Relaxed structures from a DFT study of the etch step (*O)3SiF + HBr(g) → (*O)2SiBrF + *OH (HBr breaking the Si-O back bond) on α-cristobalite SiO2(101) with 4.9 single silanols per nm²

They can include metastable forms, forms that only their symmetry keeps from distorting, and reference structures, such as a clean host or a free molecule. Many lattices were held, and may come from another functional. Learned potentials proposed many of the starting structures, and made any amorphous part.

A slab (1 Br, 1 F, 16 H, 63 O and 32 Si atoms), relaxed in r2SCAN+rVV10 with the first 40 atoms held:
113
Lattice="12.8567 0 0 -2.0524 12.6918 0 0 0 25" pbc="T T F"
H 7.08 2.814 6
H 3.353 5.987 6
H -0.375 9.16 6
H 8.755 12.333 6
H 1.73 0.184 6.474
H 10.859 3.357 6.474
H 7.132 6.53 6.474
H 3.405 9.703 6.474
O 5.86 1.102 7.332
O 2.133 4.275 7.332
O 11.262 7.448 7.332
O 7.535 10.621 7.332
Si 6.589 2.542 7.355
Si 2.862 5.715 7.355
Si -0.866 8.888 7.355
Si 8.264 12.061 7.355
Si 2.254 0.295 7.843
O 9.267 0.518 7.774
Si 11.383 3.467 7.843
O 5.539 3.691 7.774
Si 7.656 6.64 7.843
O 1.812 6.864 7.774
Si 3.929 9.813 7.843
O 10.941 10.037 7.774
O 0 2.816 7.898
O 9.129 5.989 7.898
O 5.402 9.162 7.898
O 1.675 12.335 7.898
Si 5.232 0.017 8.345
O 2.383 1.84 8.29
Si 1.505 3.19 8.345
O 11.512 5.013 8.29
Si 10.634 6.363 8.345
O 7.785 8.186 8.29
Si 6.907 9.536 8.345
O 4.058 11.358 8.29
O 7.806 2.577 8.414
O 4.078 5.75 8.414
O 0.351 8.923 8.414
O 9.481 12.096 8.414
Si 9.11 1.722 8.849
Si 5.381 4.894 8.848
O 10.409 2.679 8.865
O 6.68 5.851 8.864
Si 1.649 8.064 8.853
O 2.952 9.021 8.866
Si 10.777 11.237 8.851
O -0.773 12.189 8.867
O 5.231 0.628 9.844
O 1.538 3.835 9.822
O 10.667 7.014 9.818
O 6.912 10.172 9.829
O 5.216 4.297 10.341
O 1.445 7.48 10.344
O 10.541 10.662 10.34
O 8.938 1.151 10.35
O 0.134 2.133 11.235
O 9.182 5.361 11.209
Si 4.594 0.416 11.313
Si 0.879 3.57 11.265
Si 9.988 6.768 11.253
O 5.451 8.561 11.299
Si 6.27 9.955 11.292
O 1.738 11.704 11.338
O -0.168 4.755 11.599
O 8.977 7.976 11.59
O 5.284 11.189 11.639
O 3.605 1.648 11.657
Si 9.45 1.39 11.87
Si 5.699 4.554 11.864
Si 1.936 7.662 11.877
Si 11.069 10.835 11.861
O -0.323 10.179 12
O 10.909 0.758 12.118
O 3.408 7.038 12.084
O 9.57 2.961 12.223
O 7.158 3.92 12.167
O 5.824 6.123 12.195
O 2.053 9.223 12.28
O -1.635 12.394 12.26
O 5.781 0.448 12.418
Si 12.465 1.094 12.372
O 2.036 3.618 12.394
Si 8.713 4.32 12.363
O 11.147 6.758 12.382
Si 4.936 7.465 12.384
O 7.449 9.964 12.398
Si 1.193 10.588 12.381
Si -0.394 5.887 12.739
O 8.386 0.655 12.836
Si 3.373 2.796 12.781
O 4.654 3.789 12.837
O 0.887 6.871 12.826
Si 8.756 9.082 12.757
O 10.038 10.066 12.842
Si 5.084 12.337 12.755
O -0.166 1.776 13.835
O 8.945 5.004 13.824
O 5.055 8.041 13.889
O 1.32 11.229 13.866
H 0.715 1.676 14.221
O 3.051 2.17 14.241
H 9.85 4.956 14.167
O -0.759 5.175 14.159
H 5.934 8.249 14.23
O 8.422 8.352 14.168
F 4.925 11.658 14.168
H 6.372 2.921 14.317
H 8.728 7.446 14.292
H -0.344 4.327 14.352
H 1.663 10.673 14.57
H 3.785 1.808 14.754
Br 6.345 2.216 15.556

A slab (1 Br, 1 F, 16 H, 63 O and 32 Si atoms), relaxed in r2SCAN+rVV10 with the first 40 atoms held:
113
Lattice="12.8567 0 0 -2.0524 12.6918 0 0 0 25" pbc="T T F"
H 7.08 2.814 6
H 3.353 5.987 6
H -0.375 9.16 6
H 8.755 12.333 6
H 1.73 0.184 6.474
H 10.859 3.357 6.474
H 7.132 6.53 6.474
H 3.405 9.703 6.474
O 5.86 1.102 7.332
O 2.133 4.275 7.332
O 11.262 7.448 7.332
O 7.535 10.621 7.332
Si 6.589 2.542 7.355
Si 2.862 5.715 7.355
Si -0.866 8.888 7.355
Si 8.264 12.061 7.355
Si 2.254 0.295 7.843
O 9.267 0.518 7.774
Si 11.383 3.467 7.843
O 5.539 3.691 7.774
Si 7.656 6.64 7.843
O 1.812 6.864 7.774
Si 3.929 9.813 7.843
O 10.941 10.037 7.774
O 0 2.816 7.898
O 9.129 5.989 7.898
O 5.402 9.162 7.898
O 1.675 12.335 7.898
Si 5.232 0.017 8.345
O 2.383 1.84 8.29
Si 1.505 3.19 8.345
O 11.512 5.013 8.29
Si 10.634 6.363 8.345
O 7.785 8.186 8.29
Si 6.907 9.536 8.345
O 4.058 11.358 8.29
O 7.806 2.577 8.414
O 4.078 5.75 8.414
O 0.351 8.923 8.414
O 9.481 12.096 8.414
Si 9.108 1.724 8.838
O 10.41 2.677 8.867
Si 5.379 4.893 8.851
O 6.68 5.85 8.863
Si 1.647 8.06 8.856
O 2.951 9.019 8.866
Si 10.773 11.236 8.853
O -0.773 12.185 8.868
O 1.54 3.844 9.816
O 10.705 7.037 9.803
O 6.923 10.152 9.844
O 5.255 0.616 9.851
O 8.934 1.157 10.344
O 5.212 4.293 10.341
O 1.444 7.446 10.335
O 10.494 10.689 10.346
O 0.143 2.136 11.222
O 9.16 5.43 11.158
Si 10.011 6.805 11.229
Si 4.598 0.411 11.313
Si 0.88 3.579 11.256
Si 6.329 9.988 11.336
O 1.755 11.693 11.333
O 5.413 8.654 11.39
O 3.616 1.658 11.622
O -0.19 4.74 11.588
O 9.022 8.025 11.559
O 5.527 11.345 11.704
Si 9.47 1.492 11.818
Si 5.694 4.57 11.865
Si 1.914 7.646 11.875
O -0.348 10.217 11.935
Si 11.044 10.86 11.859
O 10.89 0.815 12.146
O 9.624 3.062 12.141
O 7.171 3.964 12.139
O 3.4 7.062 12.096
O 5.811 6.152 12.153
Si 8.712 4.39 12.315
O 1.966 9.203 12.252
O -1.669 12.417 12.274
Si 12.461 1.127 12.377
O 2.043 3.64 12.378
O 11.151 6.761 12.373
Si 4.924 7.486 12.413
Si 1.157 10.588 12.37
O 5.745 0.438 12.473
O 7.491 9.925 12.452
Si 3.377 2.802 12.748
Si -0.405 5.869 12.733
O 8.32 0.88 12.832
O 4.645 3.802 12.833
O 0.89 6.824 12.827
Si 8.809 9.062 12.785
O 10.059 10.083 12.877
Si 4.744 11.993 12.959
F 3.764 10.754 13.325
H 8.46 1.09 13.768
O -0.165 1.829 13.83
O 8.976 5.056 13.782
O 1.133 11.183 13.885
O 5.058 7.962 13.953
H 9.898 5.029 14.088
O -0.805 5.148 14.141
H 0.739 1.781 14.176
O 3.01 2.12 14.183
H 8.767 7.337 14.22
O 8.529 8.272 14.173
H -0.423 4.279 14.316
H 5.938 8.164 14.29
H 1.927 10.979 14.389
H 3.517 1.353 14.465
Br 5.414 12.127 15.115

A slab (1 Br, 1 F, 16 H, 63 O and 32 Si atoms), relaxed in r2SCAN+rVV10 with the first 40 atoms held:
113
Lattice="12.8567 0 0 -2.0524 12.6918 0 0 0 25" pbc="T T F"
H 7.08 2.814 6
H 3.353 5.987 6
H -0.375 9.16 6
H 8.755 12.333 6
H 1.73 0.184 6.474
H 10.859 3.357 6.474
H 7.132 6.53 6.474
H 3.405 9.703 6.474
O 5.86 1.102 7.332
O 2.133 4.275 7.332
O 11.262 7.448 7.332
O 7.535 10.621 7.332
Si 6.589 2.542 7.355
Si 2.862 5.715 7.355
Si -0.866 8.888 7.355
Si 8.264 12.061 7.355
Si 2.254 0.295 7.843
O 9.267 0.518 7.774
Si 11.383 3.467 7.843
O 5.539 3.691 7.774
Si 7.656 6.64 7.843
O 1.812 6.864 7.774
Si 3.929 9.813 7.843
O 10.941 10.037 7.774
O 0 2.816 7.898
O 9.129 5.989 7.898
O 5.402 9.162 7.898
O 1.675 12.335 7.898
Si 5.232 0.017 8.345
O 2.383 1.84 8.29
Si 1.505 3.19 8.345
O 11.512 5.013 8.29
Si 10.634 6.363 8.345
O 7.785 8.186 8.29
Si 6.907 9.536 8.345
O 4.058 11.358 8.29
O 7.806 2.577 8.414
O 4.078 5.75 8.414
O 0.351 8.923 8.414
O 9.481 12.096 8.414
Si 9.108 1.723 8.839
O 10.41 2.677 8.865
Si 5.378 4.892 8.851
O 6.679 5.849 8.863
Si 1.648 8.059 8.857
O 2.95 9.02 8.867
Si 10.772 11.237 8.853
O -0.772 12.184 8.868
O 1.55 3.853 9.81
O 10.708 7.038 9.803
O 6.913 10.154 9.844
O 5.256 0.606 9.857
O 8.94 1.151 10.342
O 5.207 4.287 10.34
O 1.452 7.443 10.338
O 10.478 10.699 10.347
O 0.181 2.121 11.208
Si 0.895 3.574 11.249
O 9.137 5.449 11.153
Si 10.01 6.809 11.228
Si 4.592 0.386 11.314
Si 6.32 9.969 11.333
O 1.747 11.668 11.321
O 5.43 8.617 11.374
O 3.61 1.63 11.628
O -0.191 4.718 11.584
O 9.038 8.04 11.561
O 5.477 11.295 11.721
Si 9.487 1.503 11.81
Si 5.697 4.545 11.864
Si 1.911 7.633 11.883
O -0.366 10.199 11.914
Si 11.034 10.862 11.859
O 10.913 0.828 12.13
O 9.654 3.082 12.093
O 7.177 3.941 12.123
O 3.401 7.066 12.117
O 5.805 6.123 12.169
Si 8.715 4.385 12.298
O 1.936 9.187 12.277
O -1.655 12.414 12.284
Si 12.481 1.13 12.369
O 2.061 3.643 12.368
O 11.15 6.741 12.373
Si 4.933 7.468 12.417
O 7.485 9.929 12.446
Si 1.132 10.576 12.362
O 5.725 0.388 12.491
Si 3.377 2.782 12.747
Si -0.409 5.845 12.73
O 8.353 0.903 12.83
O 4.658 3.766 12.835
O 0.889 6.797 12.825
Si 8.804 9.072 12.785
O 10.05 10.097 12.887
Si 4.685 11.913 12.979
F 3.704 10.694 13.365
H 8.534 1.047 13.769
O -0.148 1.849 13.816
O 8.974 5.032 13.774
O 5.097 7.967 13.946
O 1.088 11.205 13.865
H 9.896 5.003 14.079
O -0.804 5.116 14.136
H 0.76 1.816 14.157
O 2.993 2.1 14.178
H 8.783 7.355 14.234
O 8.509 8.279 14.169
H -0.45 4.229 14.283
H 5.991 8.121 14.275
H 3.435 1.279 14.417
H 1.839 10.955 14.412
Br 5.451 12.061 15.083

A slab (1 Br, 1 F, 16 H, 63 O and 32 Si atoms), relaxed in r2SCAN+rVV10 with the first 40 atoms held:
113
Lattice="12.8567 0 0 -2.0524 12.6918 0 0 0 25" pbc="T T F"
H 7.08 2.814 6
H 3.353 5.987 6
H -0.375 9.16 6
H 8.755 12.333 6
H 1.73 0.184 6.474
H 10.859 3.357 6.474
H 7.132 6.53 6.474
H 3.405 9.703 6.474
O 5.86 1.102 7.332
O 2.133 4.275 7.332
O 11.262 7.448 7.332
O 7.535 10.621 7.332
Si 6.589 2.542 7.355
Si 2.862 5.715 7.355
Si -0.866 8.888 7.355
Si 8.264 12.061 7.355
Si 2.254 0.295 7.843
O 9.267 0.518 7.774
Si 11.383 3.467 7.843
O 5.539 3.691 7.774
Si 7.656 6.64 7.843
O 1.812 6.864 7.774
Si 3.929 9.813 7.843
O 10.941 10.037 7.774
O 0 2.816 7.898
O 9.129 5.989 7.898
O 5.402 9.162 7.898
O 1.675 12.335 7.898
Si 5.232 0.017 8.345
O 2.383 1.84 8.29
Si 1.505 3.19 8.345
O 11.512 5.013 8.29
Si 10.634 6.363 8.345
O 7.785 8.186 8.29
Si 6.907 9.536 8.345
O 4.058 11.358 8.29
O 7.806 2.577 8.414
O 4.078 5.75 8.414
O 0.351 8.923 8.414
O 9.481 12.096 8.414
Si 9.11 1.723 8.848
O 10.41 2.679 8.865
Si 5.378 4.891 8.854
O 6.68 5.848 8.865
Si 1.649 8.064 8.854
O 2.952 9.021 8.867
Si 10.777 11.237 8.85
O -0.772 12.188 8.868
O 5.236 0.631 9.843
O 1.538 3.845 9.814
O 10.676 7.017 9.816
O 6.908 10.165 9.835
O 5.196 4.299 10.347
O 1.445 7.483 10.347
O 10.538 10.663 10.34
O 8.948 1.155 10.353
O 0.162 2.116 11.221
O 9.201 5.346 11.191
Si 9.996 6.756 11.249
Si 4.597 0.401 11.308
Si 0.885 3.567 11.256
O 5.47 8.522 11.299
Si 6.278 9.922 11.299
O 1.772 11.671 11.32
O -0.179 4.734 11.595
O 8.979 7.959 11.587
O 3.589 1.608 11.668
O 5.281 11.147 11.662
Si 9.465 1.395 11.87
Si 5.69 4.519 11.876
Si 1.931 7.653 11.884
Si 11.065 10.829 11.861
O -0.327 10.168 11.999
O 10.926 0.768 12.125
O 7.166 3.905 12.112
O 3.405 7.037 12.087
O 9.576 2.96 12.243
O 5.807 6.086 12.232
Si 8.704 4.316 12.347
O 2.034 9.211 12.305
O -1.635 12.384 12.27
O 5.788 0.435 12.413
Si 12.485 1.097 12.372
O 2.051 3.63 12.37
O 11.152 6.749 12.381
Si 4.937 7.44 12.394
O 7.456 9.943 12.403
Si 1.19 10.585 12.371
Si -0.397 5.866 12.738
Si 5.097 12.332 12.733
O 8.405 0.634 12.826
Si 3.359 2.772 12.78
O 4.655 3.737 12.843
O 0.886 6.846 12.825
Si 8.764 9.06 12.759
O 10.04 10.053 12.843
O -0.131 1.793 13.825
O 8.923 5.027 13.8
O 1.334 11.302 13.821
O 5.06 8.042 13.89
H 0.782 1.769 14.156
O 2.949 2.15 14.221
H 9.825 4.977 14.15
O -0.761 5.149 14.155
H 8.694 7.387 14.246
H 5.944 8.209 14.239
O 8.446 8.317 14.168
F 4.929 11.7 14.182
H -0.391 4.272 14.315
H 1.161 10.8 14.621
H 3.555 1.573 14.708
H 3.606 12.382 15.478
Br 4.882 0.405 16.444

A slab (1 Br, 1 F, 16 H, 63 O and 32 Si atoms), relaxed in r2SCAN+rVV10 with the first 40 atoms held:
113
Lattice="12.8567 0 0 -2.0524 12.6918 0 0 0 25" pbc="T T F"
H 7.08 2.814 6
H 3.353 5.987 6
H -0.375 9.16 6
H 8.755 12.333 6
H 1.73 0.184 6.474
H 10.859 3.357 6.474
H 7.132 6.53 6.474
H 3.405 9.703 6.474
O 5.86 1.102 7.332
O 2.133 4.275 7.332
O 11.262 7.448 7.332
O 7.535 10.621 7.332
Si 6.589 2.542 7.355
Si 2.862 5.715 7.355
Si -0.866 8.888 7.355
Si 8.264 12.061 7.355
Si 2.254 0.295 7.843
O 9.267 0.518 7.774
Si 11.383 3.467 7.843
O 5.539 3.691 7.774
Si 7.656 6.64 7.843
O 1.812 6.864 7.774
Si 3.929 9.813 7.843
O 10.941 10.037 7.774
O 0 2.816 7.898
O 9.129 5.989 7.898
O 5.402 9.162 7.898
O 1.675 12.335 7.898
Si 5.232 0.017 8.345
O 2.383 1.84 8.29
Si 1.505 3.19 8.345
O 11.512 5.013 8.29
Si 10.634 6.363 8.345
O 7.785 8.186 8.29
Si 6.907 9.536 8.345
O 4.058 11.358 8.29
O 7.806 2.577 8.414
O 4.078 5.75 8.414
O 0.351 8.923 8.414
O 9.481 12.096 8.414
Si 9.108 1.723 8.847
Si 5.373 4.891 8.849
O 10.41 2.676 8.868
O 6.681 5.842 8.867
Si 1.652 8.066 8.852
O 2.954 9.024 8.866
Si 10.778 11.237 8.852
O -0.772 12.189 8.867
O 5.271 0.639 9.834
O 1.53 3.836 9.822
O 10.688 6.987 9.831
O 6.923 10.167 9.833
O 5.138 4.295 10.331
O 10.55 10.665 10.345
O 8.924 1.166 10.357
O 1.466 7.496 10.35
O 0.155 2.125 11.244
O 9.231 5.335 11.25
Si 4.619 0.389 11.284
Si 0.896 3.567 11.278
Si 10.048 6.735 11.286
O 5.542 8.481 11.296
Si 6.316 9.899 11.302
O 1.777 11.67 11.269
O 3.606 1.591 11.629
O -0.148 4.742 11.641
O 9.035 7.947 11.614
O 5.299 11.108 11.672
Si 5.677 4.476 11.846
Si 9.449 1.383 11.87
Si 1.974 7.676 11.878
Si 11.087 10.836 11.863
O 7.149 3.818 11.971
O -0.298 10.187 11.996
O 10.909 0.748 12.092
O 3.447 7.05 12.069
O 5.828 6.034 12.231
O 9.538 2.933 12.312
Si 8.651 4.291 12.335
O 2.085 9.237 12.297
Si 1.222 10.598 12.349
O -1.632 12.395 12.27
O 5.793 0.397 12.404
Si 12.462 1.093 12.373
O 2.077 3.601 12.381
O 11.198 6.717 12.419
Si 4.987 7.407 12.388
O 7.498 9.937 12.4
Si 5.088 12.28 12.749
O 8.395 0.609 12.842
Si 3.377 2.726 12.766
O 4.668 3.698 12.843
Si -0.319 5.878 12.795
O 0.93 6.902 12.829
Si 8.805 9.057 12.771
O 10.077 10.055 12.854
O -0.237 1.771 13.842
O 8.764 5.048 13.773
O 1.371 11.331 13.799
O 5.119 8.006 13.885
H 0.663 1.844 14.191
O 3.014 2.023 14.187
H 6.005 8.174 14.229
O 8.472 8.328 14.184
F 4.932 11.673 14.194
H 12.072 4.324 14.329
O -0.427 5.215 14.263
H 8.807 7.43 14.298
H 3.433 1.177 14.381
H 8.008 1.671 14.521
H 8.459 4.535 14.536
H 1.507 10.773 14.569
Br 7.427 2.461 15.57

A slab (1 Br, 1 F, 16 H, 63 O and 32 Si atoms), relaxed in r2SCAN+rVV10 with the first 40 atoms held:
113
Lattice="12.8567 0 0 -2.0524 12.6918 0 0 0 25" pbc="T T F"
H 7.08 2.814 6
H 3.353 5.987 6
H -0.375 9.16 6
H 8.755 12.333 6
H 1.73 0.184 6.474
H 10.859 3.357 6.474
H 7.132 6.53 6.474
H 3.405 9.703 6.474
O 5.86 1.102 7.332
O 2.133 4.275 7.332
O 11.262 7.448 7.332
O 7.535 10.621 7.332
Si 6.589 2.542 7.355
Si 2.862 5.715 7.355
Si -0.866 8.888 7.355
Si 8.264 12.061 7.355
Si 2.254 0.295 7.843
O 9.267 0.518 7.774
Si 11.383 3.467 7.843
O 5.539 3.691 7.774
Si 7.656 6.64 7.843
O 1.812 6.864 7.774
Si 3.929 9.813 7.843
O 10.941 10.037 7.774
O 0 2.816 7.898
O 9.129 5.989 7.898
O 5.402 9.162 7.898
O 1.675 12.335 7.898
Si 5.232 0.017 8.345
O 2.383 1.84 8.29
Si 1.505 3.19 8.345
O 11.512 5.013 8.29
Si 10.634 6.363 8.345
O 7.785 8.186 8.29
Si 6.907 9.536 8.345
O 4.058 11.358 8.29
O 7.806 2.577 8.414
O 4.078 5.75 8.414
O 0.351 8.923 8.414
O 9.481 12.096 8.414
Si 9.107 1.721 8.846
Si 5.377 4.891 8.849
Si 10.777 11.239 8.849
O 10.409 2.675 8.865
O 6.68 5.847 8.866
Si 1.651 8.064 8.856
O 2.952 9.023 8.867
O -0.77 12.189 8.867
O 5.274 0.639 9.834
O 1.559 3.825 9.828
O 10.65 7.005 9.826
O 6.908 10.167 9.831
O 8.917 1.131 10.336
O 5.176 4.289 10.334
O 10.548 10.685 10.347
O 1.463 7.496 10.358
O 0.143 2.114 11.211
Si 4.639 0.385 11.287
Si 0.905 3.542 11.271
O 9.232 5.351 11.276
Si 10.019 6.766 11.292
O 5.502 8.511 11.31
Si 6.301 9.918 11.305
O 1.809 11.657 11.289
O 3.596 1.573 11.623
O -0.126 4.727 11.625
O 9.019 7.974 11.659
O 5.283 11.126 11.674
Si 9.456 1.36 11.845
Si 5.718 4.497 11.847
Si 1.963 7.651 11.893
Si 11.094 10.848 11.86
O 10.917 0.704 12.04
O 7.178 3.842 12.031
O -0.292 10.194 11.969
O 3.441 7.038 12.089
O 9.598 2.923 12.204
O 5.843 6.059 12.209
Si 12.451 1.083 12.339
O 2.068 9.212 12.325
Si 1.223 10.58 12.347
O -1.596 12.407 12.285
O 5.798 0.417 12.415
O 2.063 3.532 12.408
Si 8.704 4.266 12.361
O 11.214 6.754 12.381
Si 4.986 7.414 12.393
O 7.492 9.958 12.387
Si 3.419 2.721 12.747
O 8.412 0.612 12.826
O 4.676 3.727 12.829
Si -0.351 5.864 12.764
O 0.935 6.843 12.842
Si 8.804 9.105 12.81
Si 5.105 12.304 12.758
O 10.09 10.086 12.858
O -0.258 1.8 13.8
O 8.776 4.854 13.865
O 5.284 7.941 13.893
O 1.371 11.178 13.865
H 1.271 12.126 14.024
O 3.217 1.935 14.171
O -0.677 5.148 14.184
H 9.63 5.134 14.215
F 4.922 11.675 14.192
H 0.571 1.648 14.269
H -0.487 4.205 14.252
O 8.616 8.467 14.279
H 4.615 8.431 14.398
H 7.736 8.137 14.492
H 3.679 2.281 14.94
H 2.279 10.165 15.046
Br 2.927 9.215 15.931

A slab (1 Br, 1 F, 16 H, 63 O and 32 Si atoms), relaxed in r2SCAN+rVV10 with the first 40 atoms held:
113
Lattice="12.8567 0 0 -2.0524 12.6918 0 0 0 25" pbc="T T F"
H 7.08 2.814 6
H 3.353 5.987 6
H -0.375 9.16 6
H 8.755 12.333 6
H 1.73 0.184 6.474
H 10.859 3.357 6.474
H 7.132 6.53 6.474
H 3.405 9.703 6.474
O 5.86 1.102 7.332
O 2.133 4.275 7.332
O 11.262 7.448 7.332
O 7.535 10.621 7.332
Si 6.589 2.542 7.355
Si 2.862 5.715 7.355
Si -0.866 8.888 7.355
Si 8.264 12.061 7.355
Si 2.254 0.295 7.843
O 9.267 0.518 7.774
Si 11.383 3.467 7.843
O 5.539 3.691 7.774
Si 7.656 6.64 7.843
O 1.812 6.864 7.774
Si 3.929 9.813 7.843
O 10.941 10.037 7.774
O 0 2.816 7.898
O 9.129 5.989 7.898
O 5.402 9.162 7.898
O 1.675 12.335 7.898
Si 5.232 0.017 8.345
O 2.383 1.84 8.29
Si 1.505 3.19 8.345
O 11.512 5.013 8.29
Si 10.634 6.363 8.345
O 7.785 8.186 8.29
Si 6.907 9.536 8.345
O 4.058 11.358 8.29
O 7.806 2.577 8.414
O 4.078 5.75 8.414
O 0.351 8.923 8.414
O 9.481 12.096 8.414
Si 9.11 1.723 8.848
O 10.41 2.679 8.865
Si 5.378 4.891 8.854
O 6.68 5.849 8.865
Si 1.649 8.064 8.854
O 2.953 9.021 8.867
Si 10.777 11.237 8.85
O -0.772 12.188 8.868
O 5.236 0.632 9.843
O 1.536 3.846 9.814
O 10.674 7.018 9.815
O 6.909 10.165 9.834
O 5.198 4.299 10.347
O 1.444 7.484 10.348
O 10.54 10.661 10.339
O 8.949 1.153 10.352
O 0.157 2.124 11.224
O 9.199 5.352 11.194
Si 9.995 6.761 11.249
Si 4.596 0.407 11.308
Si 0.883 3.572 11.257
O 5.469 8.528 11.302
Si 6.277 9.926 11.298
O 1.767 11.679 11.323
O -0.178 4.743 11.597
O 8.978 7.966 11.586
O 3.591 1.616 11.666
O 5.282 11.154 11.657
Si 9.466 1.397 11.869
Si 5.692 4.522 11.876
Si 1.931 7.657 11.884
Si 11.066 10.831 11.86
O -0.326 10.17 12.001
O 10.925 0.768 12.127
O 7.166 3.907 12.115
O 3.405 7.038 12.087
O 9.577 2.962 12.237
O 5.808 6.09 12.229
Si 8.706 4.318 12.347
O 2.038 9.215 12.302
O -1.632 12.388 12.262
O 5.787 0.44 12.412
Si 12.484 1.099 12.372
O 2.05 3.636 12.371
O 11.15 6.755 12.381
Si 4.936 7.442 12.394
O 7.455 9.949 12.404
Si 1.191 10.587 12.372
Si -0.397 5.874 12.738
Si 5.096 12.336 12.73
O 8.404 0.639 12.827
Si 3.359 2.778 12.779
O 4.654 3.744 12.844
O 0.886 6.855 12.827
Si 8.763 9.066 12.759
O 10.04 10.059 12.844
O -0.129 1.787 13.828
O 8.927 5.025 13.802
O 1.336 11.299 13.824
O 5.057 8.04 13.892
H 0.784 1.763 14.157
O 2.949 2.154 14.219
H 9.83 4.975 14.15
O -0.764 5.16 14.156
H 8.7 7.396 14.25
H 5.94 8.211 14.242
O 8.446 8.325 14.168
F 4.927 11.699 14.177
H -0.376 4.295 14.331
H 1.189 10.785 14.622
H 3.562 1.585 14.709
H 3.6 12.386 15.451
Br 4.904 0.442 16.414

A slab (1 Br, 1 F, 16 H, 63 O and 32 Si atoms), relaxed in r2SCAN+rVV10 with the first 40 atoms held:
113
Lattice="12.8567 0 0 -2.0524 12.6918 0 0 0 25" pbc="T T F"
H 7.08 2.814 6
H 3.353 5.987 6
H -0.375 9.16 6
H 8.755 12.333 6
H 1.73 0.184 6.474
H 10.859 3.357 6.474
H 7.132 6.53 6.474
H 3.405 9.703 6.474
O 5.86 1.102 7.332
O 2.133 4.275 7.332
O 11.262 7.448 7.332
O 7.535 10.621 7.332
Si 6.589 2.542 7.355
Si 2.862 5.715 7.355
Si -0.866 8.888 7.355
Si 8.264 12.061 7.355
Si 2.254 0.295 7.843
O 9.267 0.518 7.774
Si 11.383 3.467 7.843
O 5.539 3.691 7.774
Si 7.656 6.64 7.843
O 1.812 6.864 7.774
Si 3.929 9.813 7.843
O 10.941 10.037 7.774
O 0 2.816 7.898
O 9.129 5.989 7.898
O 5.402 9.162 7.898
O 1.675 12.335 7.898
Si 5.232 0.017 8.345
O 2.383 1.84 8.29
Si 1.505 3.19 8.345
O 11.512 5.013 8.29
Si 10.634 6.363 8.345
O 7.785 8.186 8.29
Si 6.907 9.536 8.345
O 4.058 11.358 8.29
O 7.806 2.577 8.414
O 4.078 5.75 8.414
O 0.351 8.923 8.414
O 9.481 12.096 8.414
Si 9.106 1.72 8.848
O 10.408 2.673 8.868
Si 5.378 4.892 8.852
O 6.679 5.848 8.863
Si 1.651 8.066 8.858
O 2.954 9.023 8.863
Si 10.779 11.238 8.853
O -0.771 12.191 8.864
O 5.29 0.629 9.846
O 1.516 3.855 9.812
O 10.642 7.033 9.813
O 6.953 10.145 9.829
O 8.902 1.122 10.346
O 5.189 4.288 10.337
O 1.456 7.515 10.364
O 10.568 10.681 10.352
H 5.347 11.953 10.795
O 0.003 2.246 11.224
Si 0.811 3.65 11.243
O 9.04 5.516 11.225
Si 9.922 6.874 11.244
Si 4.556 0.484 11.276
Si 6.212 9.988 11.259
O 1.758 11.747 11.325
O 5.428 8.579 11.36
O 5.15 11.211 11.381
O 3.491 1.687 11.487
O -0.196 4.876 11.544
O 8.966 8.135 11.553
Si 9.388 1.493 11.856
Si 5.63 4.531 11.879
Si 1.899 7.734 11.911
Si 11.032 10.941 11.884
O 9.55 3.084 12.051
O -0.354 10.33 12.122
O 10.818 0.837 12.184
O 7.107 3.929 12.158
O 5.735 6.102 12.206
O 3.36 7.112 12.177
O -1.705 12.518 12.215
Si 8.644 4.396 12.332
O 2.004 9.3 12.296
Si 12.379 1.202 12.376
O 1.964 3.665 12.378
O 11.073 6.83 12.382
Si 4.911 7.475 12.438
O 7.364 10.08 12.393
Si 1.189 10.685 12.417
O 5.649 0.671 12.456
Si 3.277 2.769 12.687
Si -0.455 5.968 12.717
Si 8.689 9.218 12.734
O 4.563 3.742 12.808
O 0.813 6.964 12.836
O 8.291 0.872 12.862
O 9.966 10.208 12.854
Si 6.849 0.652 13.514
O -0.21 1.88 13.831
O 8.918 4.986 13.82
O 5.108 8.018 13.948
O 1.339 11.359 13.894
H 0.707 1.839 14.145
O 2.907 1.997 14.074
H 9.84 4.972 14.119
O -0.823 5.208 14.111
O 8.334 8.461 14.13
H 3.282 1.122 14.236
H 6.012 8.202 14.236
H -0.413 4.352 14.284
H 8.781 7.633 14.334
H 2.166 11.18 14.362
F 6.581 1.828 14.531
Br 4.748 11.5 14.706
